Relaxed structures from a DFT study of these cases:
- HfCl4 adsorbed on a full inhibitor layer of butylphosphonic acid (bound by BuPO3H2 + OH* → PC4H10O3* + H2O; 3.4 per nm²) on amorphous MoO3 with 4.1 OH per nm² (a model of molybdenum's native oxide)
- the reaction [C4H9O3P]H* + HfCl4 → [C4H9O3P]HfCl3* + HCl at a full inhibitor layer of butylphosphonic acid (bound by BuPO3H2 + OH* → PC4H10O3* + H2O; 3.4 per nm²) on amorphous MoO3 with 4.1 OH per nm² (a model of molybdenum's native oxide)
- HfCl4 adsorbed on a full inhibitor layer of butylphosphonic acid (bound by BuPO3H2 + OH* → PC4H10O3* + H2O; 3.4 per nm²), less one molecule per cell, on amorphous MoO3 with 4.1 OH per nm² (a model of molybdenum's native oxide)
- the reaction O-H* + HfCl4 → O-HfCl3* + HCl at a full inhibitor layer of butylphosphonic acid (bound by BuPO3H2 + OH* → PC4H10O3* + H2O; 3.4 per nm²), less one molecule per cell, on amorphous MoO3 with 4.1 OH per nm² (a model of molybdenum's native oxide)
- the reaction [C4H9O3P]H* + HfCl4 → [C4H9O3P]HfCl3* + HCl at a full inhibitor layer of butylphosphonic acid (bound by BuPO3H2 + OH* → PC4H10O3* + H2O; 3.4 per nm²), less one molecule per cell, on amorphous MoO3 with 4.1 OH per nm² (a model of molybdenum's native oxide)

They can include metastable forms and reference structures, such as a clean host or a free molecule. Learned potentials proposed many of the starting structures, and made any amorphous part.

A slab (C20H51Mo24O85P5), relaxed in r2SCAN+rVV10 with the first 43 atoms held:
185
Lattice="13 0 0 -6.5 11.2583 0 0 0 32.5" pbc="T T F"
O -2.151 4.494 6
O -0.95 9.185 7.229
O 8.567 1.091 7.396
Mo -2.117 4.834 7.626
O -1.539 6.527 7.747
O 6.435 5.624 7.984
O 9.152 5.327 8.115
O -0.499 4.087 8.322
O 10.257 3.019 8.43
O 5.813 8.746 8.506
O 2.169 2.164 8.592
O 3.189 4.625 8.637
Mo -1.074 8.255 8.609
O 0.763 7.199 8.722
Mo 8.963 1.84 8.828
O 2.924 8.847 8.979
O 7.749 3.328 9.081
Mo 7.602 5.463 9.164
O -2.623 8.65 9.317
O 4.824 2.537 9.488
Mo 2.947 3.269 9.6
O 0.022 9.267 9.84
O 9.829 0.616 9.915
O -0.38 1.605 9.937
O 7.693 7.056 9.885
Mo 1.635 8.255 9.87
Mo -0.291 3.282 9.985
O -5.095 9.765 10.029
O 7.378 1.193 10.089
Mo 6.277 8.704 10.109
O -2.503 11.09 10.23
Mo 6.331 2.698 10.397
O 1.331 3.843 10.587
O 6.424 4.612 10.554
O -1.199 6.78 10.633
O 5.244 7.024 10.683
O 5.21 9.742 10.908
Mo -3.538 9.984 10.949
O 9.081 5.018 10.977
O -1.529 3.874 11.064
O 2.178 7.141 11.236
O 3.85 4.557 11.278
O 2.118 9.838 11.312
O 2.989 2.06 11.456
Mo 9.023 0.255 11.649
O 9.072 2.423 11.634
Mo 4.948 5.728 11.857
O -2.692 8.593 11.968
O 6.013 2.487 12.064
Mo 9.697 3.988 12.254
Mo -1.489 7.241 12.264
O 7.106 8.234 12.41
O -4.103 10.87 12.359
O 10.321 0.184 12.692
O 0.238 7.668 12.765
O 7.573 0.569 12.932
O -2.133 5.768 12.919
O 1.603 5.145 12.953
Mo 2.69 1.651 13.129
O 6.144 5.086 13.068
O 3.87 6.549 13.076
Mo 1.917 6.765 13.122
O 0.838 1.893 13.183
O 11.224 3.053 13.288
O 4.627 0.773 13.395
O 8.761 4.22 13.704
O 3.262 3.012 13.942
Mo 6.223 1.238 13.964
Mo 7.016 8.402 14.138
Mo -0.476 2.548 14.405
O -1.844 8.019 14.438
O 2.597 8.222 14.484
O 6.329 2.946 14.647
O 5.958 9.784 14.569
O 6.407 6.861 14.832
O -4.389 8.563 14.823
O 2.496 0.561 14.944
Mo 6.321 4.845 14.998
O 1.075 6.491 14.978
O 0.454 3.759 15.105
O 6.374 0.346 15.412
O 12.357 1.061 15.4
O -3.106 5.937 15.514
P 1.759 7.699 15.668
O 3.465 10.869 15.664
O 11.035 3.389 15.79
O 4.878 4.902 15.832
Mo -2.688 7.687 15.911
O 0.754 8.812 16.078
O 7.612 4.827 16.201
Mo 5.048 10.603 16.212
Mo 9.635 4.231 16.349
H -0.017 8.445 16.582
Mo 2.081 0.445 16.664
O 8.647 2.567 16.664
O -2.894 9.649 16.667
H 3.687 7.025 16.849
H 8.664 0.129 16.851
O 4.991 9.026 16.896
O -5.753 10.608 16.889
H -0.398 10.877 16.866
O -1.376 7.537 17.009
O 1.559 1.972 17.137
C 2.631 7.112 17.113
H 5.834 2.1 17.333
H 2.264 6.091 17.267
O -4.16 7.416 17.414
H 5.817 7.841 17.465
O 8.183 0.365 17.671
O -0.706 10.465 17.719
O 6.34 7.075 17.846
O 11.367 0.321 17.87
O 10.002 4.629 17.928
P -2.216 10.229 17.926
P 8.13 1.906 17.99
O 3.505 0.314 18.063
H 6.498 3.548 18.064
H -0.082 5.237 18.089
C 6.434 2.458 18.177
H -0.692 2.756 18.238
H 2.731 8.991 18.2
P 7.732 7.451 18.446
C 2.423 7.957 18.373
H 1.354 7.992 18.611
H 3.848 2.817 18.871
H -2.021 8.248 19.122
O 7.673 8.837 19.116
O 8.905 2.242 19.216
C -0.042 5.241 19.182
H 8.079 5.237 19.222
C -0.601 2.784 19.328
H 1.374 3.623 19.322
P 11.664 0.113 19.406
H 0.809 1.132 19.426
H 4.264 7.499 19.37
C -2.284 9.268 19.42
H 6.748 9.346 19.365
C 5.786 2.125 19.517
H -1.041 5.508 19.537
H 0.65 6.025 19.497
H 5.579 1.055 19.566
H 2.999 6.309 19.634
C 3.193 7.387 19.558
C 4.501 2.914 19.745
H -1.594 3.028 19.716
C 0.384 3.88 19.715
C 8.006 6.215 19.704
H -3.326 9.259 19.742
O 5.638 9.99 19.738
H 9.764 1.157 19.794
C -0.17 1.404 19.831
H 4.751 3.98 19.824
H 8.991 6.41 20.142
O 10.337 0.389 20.16
H -0.335 9.873 20.162
H 6.495 2.337 20.324
H 5.945 6.021 20.286
C -1.354 9.752 20.539
H 0.478 3.918 20.807
C 6.908 6.222 20.767
H 3.004 9.153 20.795
H -0.081 1.388 20.923
H 3.384 1.436 20.863
C 2.822 8.079 20.861
H -1.68 10.734 20.895
C 3.762 2.454 20.993
H 1.764 7.923 21.093
H 2.909 3.095 21.217
H 6.824 7.218 21.215
H 7.292 4.202 21.389
H -0.975 7.802 21.355
H 3.407 7.692 21.698
C -1.354 8.769 21.705
H 4.422 2.457 21.865
C 7.152 5.183 21.855
H -2.385 8.597 22.036
H 5.065 4.89 22.359
H 8.092 5.41 22.37
H 0.518 9.456 22.558
C 6.008 5.131 22.858
C -0.512 9.271 22.87
H -0.912 10.208 23.263
H 5.878 6.095 23.356
H 6.18 4.377 23.627
H -0.49 8.548 23.687

A slab (C20H51Mo24O85P5), relaxed in r2SCAN+rVV10 with the first 43 atoms held:
185
Lattice="13 0 0 -6.5 11.2583 0 0 0 32.5" pbc="T T F"
O -2.151 4.494 6
O -0.95 9.185 7.229
O 8.567 1.091 7.396
Mo -2.117 4.834 7.626
O -1.539 6.527 7.747
O 6.435 5.624 7.984
O 9.152 5.327 8.115
O -0.499 4.087 8.322
O 10.257 3.019 8.43
O 5.813 8.746 8.506
O 2.169 2.164 8.592
O 3.189 4.625 8.637
Mo -1.074 8.255 8.609
O 0.763 7.199 8.722
Mo 8.963 1.84 8.828
O 2.924 8.847 8.979
O 7.749 3.328 9.081
Mo 7.602 5.463 9.164
O -2.623 8.65 9.317
O 4.824 2.537 9.488
Mo 2.947 3.269 9.6
O 0.022 9.267 9.84
O 9.829 0.616 9.915
O -0.38 1.605 9.937
O 7.693 7.056 9.885
Mo 1.635 8.255 9.87
Mo -0.291 3.282 9.985
O -5.095 9.765 10.029
O 7.378 1.193 10.089
Mo 6.277 8.704 10.109
O -2.503 11.09 10.23
Mo 6.331 2.698 10.397
O 1.331 3.843 10.587
O 6.424 4.612 10.554
O -1.199 6.78 10.633
O 5.244 7.024 10.683
O 5.21 9.742 10.908
Mo -3.538 9.984 10.949
O 9.081 5.018 10.977
O -1.529 3.874 11.064
O 2.178 7.141 11.236
O 3.85 4.557 11.278
O 2.118 9.838 11.312
O 2.986 2.061 11.448
O 9.077 2.422 11.625
Mo 9.025 0.254 11.653
Mo 4.958 5.723 11.853
O -2.665 8.616 12.002
O 6.019 2.501 12.067
Mo 9.693 3.987 12.255
Mo -1.485 7.24 12.263
O -4.11 10.878 12.348
O 7.116 8.234 12.39
O 10.322 0.182 12.697
O 0.233 7.659 12.766
O 7.582 0.582 12.937
O -2.148 5.779 12.931
O 1.615 5.122 12.973
Mo 2.696 1.663 13.126
O 6.15 5.102 13.073
O 3.88 6.539 13.084
Mo 1.938 6.747 13.109
O 0.847 1.909 13.21
O 11.217 3.038 13.279
O 4.637 0.777 13.372
O 8.739 4.205 13.694
O 3.281 3.021 13.935
Mo 6.222 1.258 13.959
Mo 7.078 8.402 14.12
Mo -0.495 2.547 14.415
O 2.554 8.272 14.38
O -1.728 8.032 14.605
O 6.04 9.803 14.587
O 6.303 2.965 14.658
O -4.309 8.577 14.729
O 6.477 6.873 14.841
O 2.541 0.554 14.915
Mo 6.321 4.861 15.011
O 1.094 6.525 14.969
O 0.386 3.791 15.118
H -0.334 8.66 15.176
O 6.368 0.368 15.405
O 12.367 1.068 15.43
O -3.146 5.909 15.506
P 1.623 7.864 15.552
O 0.475 8.893 15.723
O 3.56 10.744 15.747
O 10.962 3.332 15.764
O 4.876 4.964 15.837
Mo -2.721 7.636 16.017
O 7.595 4.833 16.226
Mo 5.177 10.554 16.243
Mo 9.614 4.224 16.369
Mo 2.161 0.517 16.644
O 8.57 2.612 16.744
O -2.834 9.639 16.697
H 8.888 0.153 16.87
O -5.668 10.686 16.925
H -0.293 10.791 16.879
H 3.47 7.919 16.98
O 5.203 8.992 16.959
O 1.643 2.059 17.066
C 2.428 7.619 17.116
O -1.559 7.364 17.206
H 2.427 6.533 17.267
O 8.659 7.489 17.289
H 5.895 2.016 17.374
O 8.309 0.337 17.642
H 5.813 7.642 17.684
O -0.628 10.44 17.742
O 11.433 0.28 17.919
O 10.068 4.629 17.924
H 0.179 5.118 17.946
P -2.149 10.273 17.916
O 3.626 0.401 17.973
P 8.159 1.852 18.047
H 1.731 9.417 18.09
H -0.586 2.714 18.22
O 6.341 6.958 18.167
C 6.417 2.12 18.33
H 4.031 3.558 18.317
C 1.801 8.352 18.304
H 6.377 4.29 18.406
H 0.774 8.003 18.448
P 7.768 7.515 18.534
H 6.093 1.286 18.959
C 6.064 3.437 19.015
C 0.221 5.174 19.038
O 7.678 8.899 19.144
O 8.958 2.209 19.254
C -0.462 2.764 19.306
H 1.547 3.492 19.251
C 4.563 3.533 19.275
H 8.361 5.353 19.312
H 0.956 5.932 19.313
P 11.726 0.141 19.443
H 0.904 1.074 19.412
H -0.759 5.514 19.38
H -1.839 8.48 19.377
H 3.63 8.537 19.419
C -2.294 9.47 19.484
H 6.6 9.502 19.489
C 0.577 3.823 19.637
H 4.551 5.669 19.611
C 2.617 8.152 19.573
H -1.435 3.051 19.718
C 8.383 6.355 19.744
H -3.363 9.342 19.665
H 9.827 1.193 19.83
C -0.058 1.385 19.832
H 4.225 2.623 19.785
H 2.726 7.083 19.779
O 5.666 10.002 19.849
H -3.558 6.591 19.9
H 6.609 3.504 19.962
C 4.207 4.757 20.103
O 10.429 0.442 20.219
H 3.13 4.837 20.258
H -0.547 10.35 20.399
H 4.476 0.024 20.638
H 1.883 9.917 20.586
C -1.616 10.265 20.609
H 0.682 3.906 20.725
C 1.981 8.845 20.768
H 0.051 1.388 20.921
H 6.567 6.12 20.874
H 0.986 8.437 20.97
H 4.679 4.711 21.088
C 7.611 6.387 21.061
H 7.598 7.404 21.466
H 8.252 4.423 21.657
H 2.585 8.721 21.668
H -3.948 9.138 21.74
H -1.48 8.561 21.912
C -1.828 9.599 21.967
C 8.21 5.431 22.086
H 9.25 5.719 22.28
C -3.276 9.639 22.439
H -3.621 10.67 22.543
H -1.188 10.097 22.7
H 6.392 5.102 23.219
C 7.425 5.415 23.39
H -3.388 9.151 23.409
H 7.396 6.409 23.842
H 7.866 4.729 24.115

A slab (C20Cl4H51HfMo24O85P5), relaxed in r2SCAN+rVV10 with the first 43 atoms held:
190
Lattice="13 0 0 -6.5 11.2583 0 0 0 30" pbc="T T F"
O -2.151 4.494 6
O -0.95 9.185 7.229
O 8.567 1.091 7.396
Mo -2.117 4.834 7.626
O -1.539 6.527 7.747
O 6.435 5.624 7.984
O 9.152 5.327 8.115
O -0.499 4.087 8.322
O 10.257 3.019 8.43
O 5.813 8.746 8.506
O 2.169 2.164 8.592
O 3.189 4.625 8.637
Mo -1.074 8.255 8.609
O 0.763 7.199 8.722
Mo 8.963 1.84 8.828
O 2.924 8.847 8.979
O 7.749 3.328 9.081
Mo 7.602 5.463 9.164
O -2.623 8.65 9.317
O 4.824 2.537 9.488
Mo 2.947 3.269 9.6
O 0.022 9.267 9.84
O 9.829 0.616 9.915
O -0.38 1.605 9.937
O 7.693 7.056 9.885
Mo 1.635 8.255 9.87
Mo -0.291 3.282 9.985
O -5.095 9.765 10.029
O 7.378 1.193 10.089
Mo 6.277 8.704 10.109
O -2.503 11.09 10.23
Mo 6.331 2.698 10.397
O 1.331 3.843 10.587
O 6.424 4.612 10.554
O -1.199 6.78 10.633
O 5.244 7.024 10.683
O 5.21 9.742 10.908
Mo -3.538 9.984 10.949
O 9.081 5.018 10.977
O -1.529 3.874 11.064
O 2.178 7.141 11.236
O 3.85 4.557 11.278
O 2.118 9.838 11.312
O 2.991 2.067 11.479
Mo 9.043 0.253 11.631
O 9.057 2.432 11.684
Mo 4.927 5.74 11.87
O -2.695 8.589 11.973
O 6.01 2.453 12.061
Mo 9.637 4.025 12.291
Mo -1.491 7.245 12.264
O 7.19 8.223 12.383
O -4.102 10.89 12.351
O 10.337 0.187 12.68
O 0.249 7.746 12.685
O 7.563 0.514 12.882
O -2.141 5.765 12.912
O 3.865 6.598 13.049
O 6.09 5.044 13.068
O 1.599 5.231 13.134
Mo 2.738 1.677 13.157
O 0.871 2.041 13.242
Mo 1.894 6.866 13.151
O 4.624 0.76 13.424
O 11.094 3.08 13.416
O 8.552 4.365 13.599
O 3.359 3.028 13.944
Mo 6.26 1.165 13.954
Mo 7.141 8.364 14.115
Mo -0.526 2.527 14.395
O -1.73 7.987 14.414
O 2.702 8.124 14.536
O 6.474 2.824 14.649
O 6.024 9.699 14.565
O 6.661 6.778 14.82
O -4.271 8.611 14.766
O 2.489 0.575 14.947
Mo 6.553 4.785 14.952
O 0.848 6.79 14.985
O 6.469 0.161 15.342
O 12.253 1.043 15.341
O 0.078 3.777 15.341
O 3.492 10.731 15.482
O -2.984 5.905 15.567
P 1.784 7.746 15.746
O 5.091 4.829 15.756
H 0.966 9.78 15.752
Mo -2.55 7.685 15.914
O 10.427 3.13 16.035
Mo 5.021 10.501 16.139
O 7.759 4.722 16.24
O 1.172 9.038 16.352
Mo 2.052 0.46 16.663
O -2.796 9.622 16.657
Mo 9.779 4.485 16.828
H 3.595 6.692 16.764
O -5.807 10.647 16.849
O 4.947 8.943 16.866
H -0.442 11.034 16.851
O -1.29 7.497 17.016
O 1.535 1.996 17.105
H 6.202 2.534 17.075
H 2.071 5.903 17.124
C 2.567 6.88 17.093
O -4.116 7.315 17.397
H 5.844 7.826 17.566
H 9.38 0.875 17.729
O 8.437 1.131 17.653
O -0.701 10.662 17.737
O 11.225 0.284 17.787
O -2.069 5.022 17.933
P -2.179 10.245 17.927
O 6.405 7.101 17.967
O 3.433 0.269 18.068
C 6.242 2.509 18.168
H -0.3 2.882 18.348
O 8.77 3.562 18.301
H 4.549 3.782 18.305
H 3.011 8.534 18.421
H 5.741 1.593 18.483
H 6.057 4.647 18.458
C 2.549 7.545 18.471
P 7.826 7.515 18.467
P 7.955 2.29 18.6
C 5.541 3.734 18.767
H 1.516 7.697 18.796
H 0.195 5.465 19.005
O 7.801 8.98 18.957
H 4.315 6.509 19.107
H -2.797 8.399 19.235
H 6.858 9.399 19.223
P 11.614 0.055 19.313
H 0.818 0.956 19.384
C -0.439 2.725 19.421
C -2.161 9.264 19.409
H 8.09 5.407 19.515
H 2.823 5.69 19.519
C 3.298 6.677 19.478
H -1.136 8.895 19.494
H -1.503 2.962 19.583
O 5.607 9.922 19.565
C -0.152 1.268 19.781
H 1.496 3.501 19.904
C 8.175 6.444 19.851
C 0.106 5.148 20.045
O 10.33 0.439 20.057
O 8.098 1.951 20.069
H -3.769 6.592 20.107
H 3.734 2.269 20.233
C 0.459 3.677 20.212
C 5.374 3.697 20.286
H -0.928 5.343 20.344
H -3.584 10.43 20.541
H 4.81 4.586 20.58
H 5.297 1.568 20.68
H 0.756 5.775 20.659
C -2.58 10.018 20.673
Cl 0.98 10.077 20.743
C 4.662 2.449 20.787
H 6.348 3.769 20.779
H 6.24 6.462 20.798
H 3.889 8.25 20.844
H -1.902 10.857 20.841
H -0.082 1.145 20.871
C 3.353 7.299 20.865
C 7.275 6.701 21.061
H 11.093 3.092 21.199
H 0.419 3.409 21.276
H 2.353 7.494 21.257
H 7.285 7.765 21.319
Hf 8.841 0.579 21.465
H 3.866 6.644 21.574
H -3.266 8.285 21.741
H 4.42 2.532 21.847
C -2.553 9.103 21.891
H 7.794 4.823 21.984
H -1.56 8.647 21.974
Cl 10.334 2.96 22.237
C 7.707 5.877 22.269
H 8.713 6.189 22.574
Cl 3.751 10.714 23.001
Cl 7.426 1.595 23.09
H -3.877 10.312 23.11
H 5.749 5.645 23.161
C -2.886 9.857 23.17
H -2.16 10.653 23.349
C 6.74 6.013 23.435
H 6.632 7.057 23.74
H -2.875 9.195 24.036
H 7.078 5.44 24.3

A slab (C20Cl3H50HfMo24O85P5), relaxed in r2SCAN+rVV10 with the first 43 atoms held:
188
Lattice="13 0 0 -6.5 11.2583 0 0 0 30" pbc="T T F"
O -2.151 4.494 6
O -0.95 9.185 7.229
O 8.567 1.091 7.396
Mo -2.117 4.834 7.626
O -1.539 6.527 7.747
O 6.435 5.624 7.984
O 9.152 5.327 8.115
O -0.499 4.087 8.322
O 10.257 3.019 8.43
O 5.813 8.746 8.506
O 2.169 2.164 8.592
O 3.189 4.625 8.637
Mo -1.074 8.255 8.609
O 0.763 7.199 8.722
Mo 8.963 1.84 8.828
O 2.924 8.847 8.979
O 7.749 3.328 9.081
Mo 7.602 5.463 9.164
O -2.623 8.65 9.317
O 4.824 2.537 9.488
Mo 2.947 3.269 9.6
O 0.022 9.267 9.84
O 9.829 0.616 9.915
O -0.38 1.605 9.937
O 7.693 7.056 9.885
Mo 1.635 8.255 9.87
Mo -0.291 3.282 9.985
O -5.095 9.765 10.029
O 7.378 1.193 10.089
Mo 6.277 8.704 10.109
O -2.503 11.09 10.23
Mo 6.331 2.698 10.397
O 1.331 3.843 10.587
O 6.424 4.612 10.554
O -1.199 6.78 10.633
O 5.244 7.024 10.683
O 5.21 9.742 10.908
Mo -3.538 9.984 10.949
O 9.081 5.018 10.977
O -1.529 3.874 11.064
O 2.178 7.141 11.236
O 3.85 4.557 11.278
O 2.118 9.838 11.312
O 2.994 2.063 11.467
Mo 9.041 0.254 11.63
O 9.051 2.434 11.687
Mo 4.925 5.739 11.87
O -2.685 8.597 11.979
O 6.007 2.45 12.06
Mo 9.632 4.028 12.295
Mo -1.488 7.246 12.264
O 7.233 8.212 12.378
O -4.1 10.89 12.353
O 10.335 0.192 12.679
O 0.252 7.745 12.685
O 7.555 0.51 12.882
O -2.145 5.769 12.913
Mo 2.746 1.689 13.148
O 6.086 5.038 13.062
O 1.594 5.219 13.119
O 3.862 6.595 13.053
Mo 1.894 6.853 13.148
O 0.874 2.047 13.213
O 4.61 0.765 13.423
O 11.078 3.085 13.432
O 8.542 4.372 13.596
O 3.361 3.054 13.913
Mo 6.252 1.163 13.951
Mo 7.161 8.353 14.109
Mo -0.521 2.518 14.372
O -1.714 7.984 14.432
O 2.685 8.122 14.535
O 6.037 9.696 14.523
O 6.471 2.817 14.65
O 6.648 6.776 14.808
O -4.263 8.579 14.798
O 2.48 0.647 14.979
Mo 6.548 4.783 14.951
O 0.846 6.764 14.974
O 6.445 0.149 15.334
O 12.245 1.032 15.306
O 0.073 3.754 15.339
O 3.486 10.713 15.451
O -2.944 5.882 15.586
P 1.745 7.759 15.731
H 0.887 9.784 15.667
O 5.086 4.825 15.756
Mo -2.513 7.657 15.938
O 10.389 3.128 16.113
Mo 5.023 10.473 16.091
O 7.753 4.726 16.231
O 1.097 9.056 16.284
Mo 2.006 0.489 16.683
O -2.798 9.57 16.71
H 3.524 6.726 16.832
O 4.948 8.914 16.814
O -5.811 10.62 16.809
Mo 9.772 4.502 16.891
H -0.459 11.031 16.859
O -1.245 7.471 17.031
H 6.101 2.564 17.066
C 2.494 6.947 17.13
O 1.422 1.985 17.173
H 1.976 5.984 17.206
O 8.38 1.214 17.504
O -4.065 7.192 17.453
H 5.874 7.809 17.539
H 9.315 0.94 17.574
O 11.252 0.257 17.741
O -0.718 10.681 17.753
O 6.428 7.085 17.948
O -2.065 5.007 17.997
P -2.194 10.252 17.951
O 3.41 0.276 18.054
C 6.178 2.543 18.157
O 8.704 3.593 18.342
H 4.505 3.835 18.385
H 6.03 4.686 18.393
H 2.919 8.677 18.362
H 5.666 1.642 18.495
P 7.899 2.295 18.544
P 7.847 7.481 18.472
C 2.455 7.693 18.466
H -0.613 2.883 18.589
C 5.53 3.791 18.769
H 1.414 7.859 18.76
O -5.149 8.977 18.866
H 6.906 9.377 19.136
H 4.219 6.741 19.229
H 0.073 5.394 19.276
H -2.668 8.391 19.306
P 5.086 11.214 19.26
H 0.715 0.958 19.458
C 3.182 6.897 19.544
C -2.16 9.339 19.481
O 5.618 9.832 19.473
H 2.727 5.902 19.621
C -0.625 2.653 19.657
H 7.947 5.448 19.695
H -1.105 9.106 19.653
O 10.224 0.208 19.946
C -0.271 1.184 19.877
C 8.102 6.502 19.942
O 8.051 1.809 19.969
H -1.642 2.857 20.016
H 1.365 3.376 20.011
H 9.161 6.595 20.21
C 5.488 3.805 20.296
C 0.02 5.038 20.307
H 3.8 2.445 20.45
C 0.356 3.556 20.403
H -3.785 10.372 20.46
H 4.977 4.721 20.607
H 6.504 3.868 20.701
H -0.997 5.227 20.66
C -2.756 10.081 20.682
H 5.371 1.686 20.752
H 6.151 6.781 20.823
H 3.69 8.549 20.848
H -0.206 0.957 20.949
C 4.787 2.596 20.899
H 0.704 5.633 20.916
C 3.15 7.601 20.893
H -2.19 10.998 20.866
C 7.198 6.95 21.095
H 2.125 7.809 21.208
H 7.297 8.03 21.246
Hf 9.083 0.786 21.474
H 0.376 3.255 21.457
H 3.618 6.995 21.672
H -3.287 8.286 21.732
C -2.728 9.207 21.929
Cl 0.647 10.785 21.935
H 4.651 2.715 21.976
H -1.696 8.906 22.138
H 7.468 5.149 22.249
C 7.519 6.231 22.4
Cl 9.368 2.867 22.53
H 8.557 6.443 22.681
Cl 4.052 10.898 22.947
H -4.355 10.211 22.952
C -3.318 9.921 23.136
H 5.547 6.386 23.284
H -2.752 10.826 23.366
C 6.581 6.647 23.523
H 6.614 7.727 23.687
H -3.301 9.284 24.021
H 6.841 6.155 24.46

A slab (C16Cl4H42HfMo24O83P4), relaxed in r2SCAN+rVV10 with the first 43 atoms held:
174
Lattice="13 0 0 -6.5 11.2583 0 0 0 30" pbc="T T F"
O -2.151 4.494 6
O -0.95 9.185 7.229
O 8.567 1.091 7.396
Mo -2.117 4.834 7.626
O -1.539 6.527 7.747
O 6.435 5.624 7.984
O 9.152 5.327 8.115
O -0.499 4.087 8.322
O 10.257 3.019 8.43
O 5.813 8.746 8.506
O 2.169 2.164 8.592
O 3.189 4.625 8.637
Mo -1.074 8.255 8.609
O 0.763 7.199 8.722
Mo 8.963 1.84 8.828
O 2.924 8.847 8.979
O 7.749 3.328 9.081
Mo 7.602 5.463 9.164
O -2.623 8.65 9.317
O 4.824 2.537 9.488
Mo 2.947 3.269 9.6
O 0.022 9.267 9.84
O 9.829 0.616 9.915
O -0.38 1.605 9.937
O 7.693 7.056 9.885
Mo 1.635 8.255 9.87
Mo -0.291 3.282 9.985
O -5.095 9.765 10.029
O 7.378 1.193 10.089
Mo 6.277 8.704 10.109
O -2.503 11.09 10.23
Mo 6.331 2.698 10.397
O 1.331 3.843 10.587
O 6.424 4.612 10.554
O -1.199 6.78 10.633
O 5.244 7.024 10.683
O 5.21 9.742 10.908
Mo -3.538 9.984 10.949
O 9.081 5.018 10.977
O -1.529 3.874 11.064
O 2.178 7.141 11.236
O 3.85 4.557 11.278
O 2.118 9.838 11.312
O 2.975 2.068 11.5
Mo 9.014 0.257 11.651
O 9.073 2.428 11.665
Mo 4.927 5.75 11.865
O -2.695 8.577 11.975
O 5.989 2.497 12.059
Mo 9.693 4.005 12.268
Mo -1.501 7.216 12.266
O 7.225 8.309 12.414
O -4.087 10.863 12.373
O 10.309 0.184 12.697
O 0.232 7.723 12.695
O 7.559 0.572 12.924
O -2.109 5.701 12.883
O 6.206 5.203 13.037
O 1.595 5.228 13.136
O 3.871 6.579 13.063
Mo 1.892 6.862 13.139
Mo 2.734 1.645 13.171
O 0.86 1.826 13.274
O 11.245 3.024 13.283
O 4.598 0.766 13.424
O 8.744 4.284 13.709
Mo 6.217 1.281 13.952
O 3.265 3.026 13.971
Mo 7.14 8.504 14.134
Mo -0.501 2.471 14.422
O -1.796 7.725 14.386
O 2.659 8.255 14.403
O 5.875 9.685 14.525
O 6.3 3.02 14.589
O -4.324 9.063 14.837
Mo 6.398 4.9 14.947
O 6.809 6.897 14.859
O 0.937 6.797 15.011
O 2.553 0.62 15.144
O 0.365 3.663 15.237
O 6.396 0.45 15.402
O 12.215 0.986 15.393
P 1.718 7.976 15.62
O 3.429 10.52 15.621
O 10.863 3.37 15.736
O 4.91 5.121 15.662
O -3.293 6.017 15.938
O 0.758 9.184 15.851
Mo -2.439 7.669 15.991
O -2.202 9.74 16.072
H 1.151 10.043 16.096
Mo 5.006 10.517 16.209
O 7.548 4.745 16.289
Mo -4.004 10.687 16.425
Mo 9.521 4.155 16.472
O 8.527 2.453 16.721
H -1.6 9.931 16.828
O -5.703 10.545 16.771
H 5.772 2.689 16.874
H 3.571 7.29 16.901
O -1.146 7.313 16.988
O 5.166 9.004 17.014
C 2.525 7.505 17.136
O -3.908 8.454 17.334
H 2.053 6.555 17.415
O 7.777 0.358 17.749
H -0.85 2.78 17.71
O 11.134 0.344 17.774
O 3.163 0.142 17.891
C 6.041 2.5 17.913
P 7.739 1.93 17.972
H 6.326 8.366 17.953
H 2.747 9.505 17.953
O 9.984 4.317 18.072
H 5.433 1.651 18.237
H 3.873 4.533 18.178
H -0.312 5.073 18.155
C 2.39 8.523 18.27
H 0.622 2.091 18.377
H 0.68 11.133 18.354
H 6.251 4.595 18.45
O 6.932 7.818 18.524
H 1.329 8.641 18.507
C -0.39 2.421 18.637
P -4.588 8.236 18.732
C 5.76 3.693 18.83
H 1.261 4.643 18.801
H 9.306 6.071 18.891
Cl -1.044 9.679 18.874
H 3.728 2.992 19.006
C 4.263 3.948 19.019
P 11.645 0.985 19.09
C 0.216 4.826 19.083
O 8.388 2.319 19.264
H 4.211 8.053 19.312
C 3.138 8.095 19.524
O -4.437 9.535 19.5
H 9.533 1.796 19.631
C -3.841 6.889 19.597
H 0.449 6.928 19.605
C -0.379 3.551 19.669
H 6.208 3.483 19.803
H 2.834 7.079 19.789
O 5.979 11.138 19.798
H -2.848 7.234 19.904
O 10.472 1.339 19.983
H -1.404 3.752 19.989
C 0.119 5.991 20.057
Hf -2.888 10.837 20.083
H 0.334 0.177 20.196
C 3.994 4.644 20.346
H 4.55 5.582 20.422
H -0.914 6.134 20.38
H 3.154 10.063 20.445
H 2.934 4.869 20.48
H 7.343 6.115 20.465
H 0.179 3.251 20.559
H 9.174 4.421 20.706
C 2.862 9.038 20.686
Cl 5.294 1.102 20.822
Cl 1.967 1.192 20.807
C 8.345 6.399 20.8
H 1.798 9.046 20.937
H 0.718 5.817 20.954
H 4.304 4 21.172
C 9.015 5.198 21.461
H 8.225 7.211 21.523
H 3.415 8.74 21.578
H -2.996 5.495 21.827
Cl -2.697 9.464 21.977
H 7.202 4.309 22.244
C 8.181 4.636 22.602
H 8.668 3.774 23.06
H 8.02 5.385 23.381
